Relaxed surfaces of Pt2SiGa (Pmn21)

Miller indices refer to the conventional cell with roughly a = 3.5 Å, b = 5.7 Å, c = 6.2 Å. A slab's termination, or an adsorbate's site, needn't be the most stable one. Unless it was free, the lattice is the bulk crystal's, which may come from another functional.

A (101) slab (6 Ga, 12 Pt and 6 Si atoms), relaxed in r2SCAN with the first 14 atoms held:
24
Lattice="5.6546 0 0 0 7.1246 0 0 0 22.3334" pbc="T T F"
Ga 3.201 1.434 6.1
Ga 2.454 4.996 6.1
Pt 1.323 2.891 6.795
Pt 4.331 6.453 6.795
Pt 4.254 3.505 6.99
Pt 1.401 7.067 6.99
Si 5.29 1.415 7.759
Si 0.365 4.977 7.759
Ga 2.477 3.248 8.919
Ga 3.177 6.81 8.919
Pt 1.338 1.159 9.755
Pt 4.317 4.721 9.755
Pt 4.295 1.735 10.083
Pt 1.359 5.298 10.083
Si 0.38 3.201 10.848
Si 5.275 6.764 10.848
Ga 2.51 1.446 12.003
Ga 3.145 5.009 12.003
Pt 4.316 2.939 12.934
Pt 1.339 6.501 12.934
Pt 1.379 3.524 13.02
Pt 4.276 7.087 13.02
Si 0.41 1.44 13.642
Si 5.245 5.002 13.642

A (101) slab with H added as an adsorbate (6 Ga, 1 H, 12 Pt and 6 Si atoms), relaxed in r2SCAN with the first 14 atoms held:
25
Lattice="5.6546 0 0 0 7.1246 0 0 0 22.3334" pbc="T T F"
Ga 3.201 1.434 6.1
Ga 2.454 4.996 6.1
Pt 1.323 2.891 6.795
Pt 4.331 6.453 6.795
Pt 4.254 3.505 6.99
Pt 1.401 7.067 6.99
Si 5.29 1.415 7.759
Si 0.365 4.977 7.759
Ga 2.477 3.248 8.919
Ga 3.177 6.81 8.919
Pt 1.338 1.159 9.755
Pt 4.317 4.721 9.755
Pt 4.295 1.735 10.083
Pt 1.359 5.298 10.083
Si 5.28 6.763 10.838
Si 0.366 3.215 10.863
Ga 2.48 1.5 12.014
Ga 3.171 5.051 12.049
Pt 4.346 2.964 12.834
Pt 4.266 0.021 12.947
Pt 1.307 6.525 12.896
Pt 1.375 3.585 13.015
Si 0.413 1.477 13.625
Si 5.221 5.046 13.798
H 4.901 5.095 15.251

A (101) slab with H added as an adsorbate (6 Ga, 1 H, 12 Pt and 6 Si atoms), relaxed in r2SCAN with the first 14 atoms held:
25
Lattice="5.6546 0 0 0 7.1246 0 0 0 22.3334" pbc="T T F"
Si 0.412 1.443 6.161
Si 5.243 5.006 6.161
Pt 1.393 3.532 6.764
Pt 4.262 7.095 6.764
Pt 4.326 2.946 6.898
Pt 1.328 6.508 6.898
Ga 2.513 1.454 7.826
Ga 3.142 5.016 7.826
Si 0.404 3.2 8.919
Si 5.25 6.763 8.919
Pt 4.295 1.735 9.751
Pt 1.359 5.298 9.751
Pt 1.338 1.159 10.078
Pt 4.317 4.721 10.078
Ga 2.503 3.234 10.828
Ga 3.152 6.812 10.829
Si 5.247 1.376 12.128
Si 0.369 4.94 12.081
Pt 4.242 3.451 12.759
Pt 1.432 7.05 12.801
Pt 4.321 6.433 12.936
Pt 1.359 2.827 12.961
Ga 2.465 4.952 13.682
Ga 3.187 1.396 14.025
H 3.549 1.334 15.531

A (101) slab with CO added as an adsorbate (1 C, 6 Ga, 1 O, 12 Pt and 6 Si atoms), relaxed in r2SCAN with the first 14 atoms held:
26
Lattice="5.6546 0 0 0 7.1246 0 0 0 22.3334" pbc="T T F"
Ga 3.201 1.434 6.1
Ga 2.454 4.996 6.1
Pt 1.323 2.891 6.795
Pt 4.331 6.453 6.795
Pt 4.254 3.505 6.99
Pt 1.401 7.067 6.99
Si 5.29 1.415 7.759
Si 0.365 4.977 7.759
Ga 2.477 3.248 8.919
Ga 3.177 6.81 8.919
Pt 1.338 1.159 9.755
Pt 4.317 4.721 9.755
Pt 4.295 1.735 10.083
Pt 1.359 5.298 10.083
Si 0.39 3.208 10.721
Si 5.272 6.768 10.823
Ga 2.563 1.705 12.036
Ga 3.128 4.935 12.072
Pt 4.184 0.069 12.923
Pt 1.133 3.612 12.905
Pt 1.279 6.61 12.852
Si 0.312 1.515 13.56
Si 5.175 5.193 13.738
Pt 4.199 3.082 13.972
C 3.174 2.745 15.528
O 2.608 2.568 16.506

A (101) slab with CO added as an adsorbate (1 C, 6 Ga, 1 O, 12 Pt and 6 Si atoms), relaxed in r2SCAN with the first 14 atoms held:
26
Lattice="5.6546 0 0 0 7.1246 0 0 0 22.3334" pbc="T T F"
Si 0.412 1.443 6.161
Si 5.243 5.006 6.161
Pt 1.393 3.532 6.764
Pt 4.262 7.095 6.764
Pt 4.326 2.946 6.898
Pt 1.328 6.508 6.898
Ga 2.513 1.454 7.826
Ga 3.142 5.016 7.826
Si 0.404 3.2 8.919
Si 5.25 6.763 8.919
Pt 4.295 1.735 9.751
Pt 1.359 5.298 9.751
Pt 1.338 1.159 10.078
Pt 4.317 4.721 10.078
Ga 3.168 6.804 10.808
Ga 2.463 3.244 10.977
Si 5.381 1.413 12.006
Si 0.435 4.952 12.026
Pt 4.315 3.5 12.749
Pt 1.461 7.046 12.782
Pt 4.388 6.43 12.936
Pt 1.35 2.907 13.383
Ga 3.307 1.398 13.603
Ga 2.56 5.03 13.754
C 0.72 2.644 15.172
O 0.296 2.487 16.222

A (101) slab (6 Ga, 12 Pt and 6 Si atoms), relaxed in r2SCAN with the first 14 atoms held:
24
Lattice="5.6546 0 0 0 7.1246 0 0 0 22.3334" pbc="T T F"
Si 0.412 1.443 6.161
Si 5.243 5.006 6.161
Pt 1.393 3.532 6.764
Pt 4.262 7.095 6.764
Pt 4.326 2.946 6.898
Pt 1.328 6.508 6.898
Ga 2.513 1.454 7.826
Ga 3.142 5.016 7.826
Si 0.404 3.2 8.919
Si 5.25 6.763 8.919
Pt 4.295 1.735 9.751
Pt 1.359 5.298 9.751
Pt 1.338 1.159 10.078
Pt 4.317 4.721 10.078
Ga 2.506 3.24 10.831
Ga 3.151 6.804 10.833
Si 5.287 1.405 12.061
Si 0.373 4.968 12.056
Pt 4.257 3.495 12.818
Pt 1.404 7.059 12.821
Pt 1.336 2.887 12.974
Pt 4.322 6.444 12.972
Ga 3.2 1.423 13.688
Ga 2.458 4.986 13.692
